Relaxed structures: GaSb/In0.9375Al0.0625As0.6875Sb0.3125 on GaSb(001)

Each layer is strained to the substrate's lattice, and an alloy is one quasirandom cell.

A superlattice of the two layers (AlAs15Ga24In23Sb33), relaxed in r2SCAN:
96
Lattice="8.6394 0 0 0 8.6394 0 0 0 37.2127" pbc="T T T"
Ga 0.027 4.343 0.781
Ga 4.291 4.431 0.815
Ga 0.004 8.627 0.816
Ga 4.316 8.56 0.859
Sb 2.152 4.35 2.347
Sb 6.485 4.346 2.293
Sb 6.489 8.619 2.343
Sb 2.151 8.619 2.354
Ga 2.162 2.164 3.835
Ga 6.476 2.174 3.815
Ga 2.14 6.484 3.888
Ga 6.501 6.47 3.861
Sb 8.634 2.165 5.35
Sb 4.323 2.163 5.354
Sb 4.326 6.477 5.368
Sb 8.634 6.478 5.404
Ga 4.323 0.002 6.882
Ga 8.636 0.012 6.891
Ga 4.321 4.317 6.883
Ga 8.638 4.309 6.892
Sb 2.162 0.004 8.408
Sb 6.477 0.004 8.409
Sb 2.162 4.314 8.401
Sb 6.478 4.314 8.403
Ga 2.161 2.165 9.928
Ga 6.478 2.162 9.925
Ga 2.16 6.472 9.923
Ga 6.478 6.474 9.919
Sb 4.323 2.168 11.44
Sb 8.636 2.165 11.443
Sb 4.322 6.469 11.442
Sb 8.635 6.469 11.439
Ga 4.32 0.003 12.937
Ga 8.639 8.636 12.945
Ga 4.329 4.314 12.978
Ga 8.628 4.318 12.977
Sb 2.163 0.002 14.45
Sb 6.475 0.002 14.456
Sb 2.159 4.311 14.477
Sb 6.478 4.313 14.525
Ga 2.152 2.146 15.991
Ga 6.484 2.121 16.029
Ga 2.174 6.486 15.966
Ga 6.465 6.512 16.008
Sb 0.017 2.108 17.534
Sb 4.3 2.116 17.513
Sb 0.019 6.526 17.465
Sb 4.3 6.508 17.509
In 4.325 4.311 19.19
In 0.001 4.352 19.15
In 0.091 8.597 19.327
In 4.214 8.63 19.318
Sb 2.147 4.338 20.879
Sb 6.5 4.35 20.886
Sb 6.467 8.594 20.941
As 2.159 8.587 20.959
In 2.107 2.083 22.484
In 6.55 2.172 22.575
In 2.179 6.517 22.612
In 6.451 6.449 22.702
As 0.031 2.147 24.082
As 0.018 6.488 24.132
Sb 4.303 2.246 24.19
As 4.294 6.383 24.232
In 0.004 0.021 25.62
In 0.016 4.299 25.603
Al 4.309 4.409 25.721
In 4.321 8.56 25.716
As 2.233 4.316 27.071
As 6.411 4.316 27.071
As 2.132 0.011 27.159
As 6.512 0.011 27.155
In 2.096 6.459 28.589
In 6.552 6.472 28.606
In 2.176 2.186 28.65
In 6.462 2.171 28.667
As 4.305 2.133 30.209
As 0.011 2.164 30.163
As 0.016 6.485 30.157
Sb 4.312 6.496 30.241
In 0.003 4.338 31.65
In 0.07 8.631 31.701
In 4.324 4.207 31.795
In 4.222 0.101 31.882
Sb 6.524 0.004 33.425
Sb 2.113 4.323 33.436
Sb 6.532 4.329 33.443
As 2.088 8.636 33.411
In 2.03 2.063 35.024
In 6.623 2.16 35.134
In 2.145 6.574 35.075
In 6.482 6.494 35.178
Sb 4.297 2.151 36.647
As 0.038 2.145 36.736
As 0.022 6.505 36.673
As 4.289 6.517 36.658
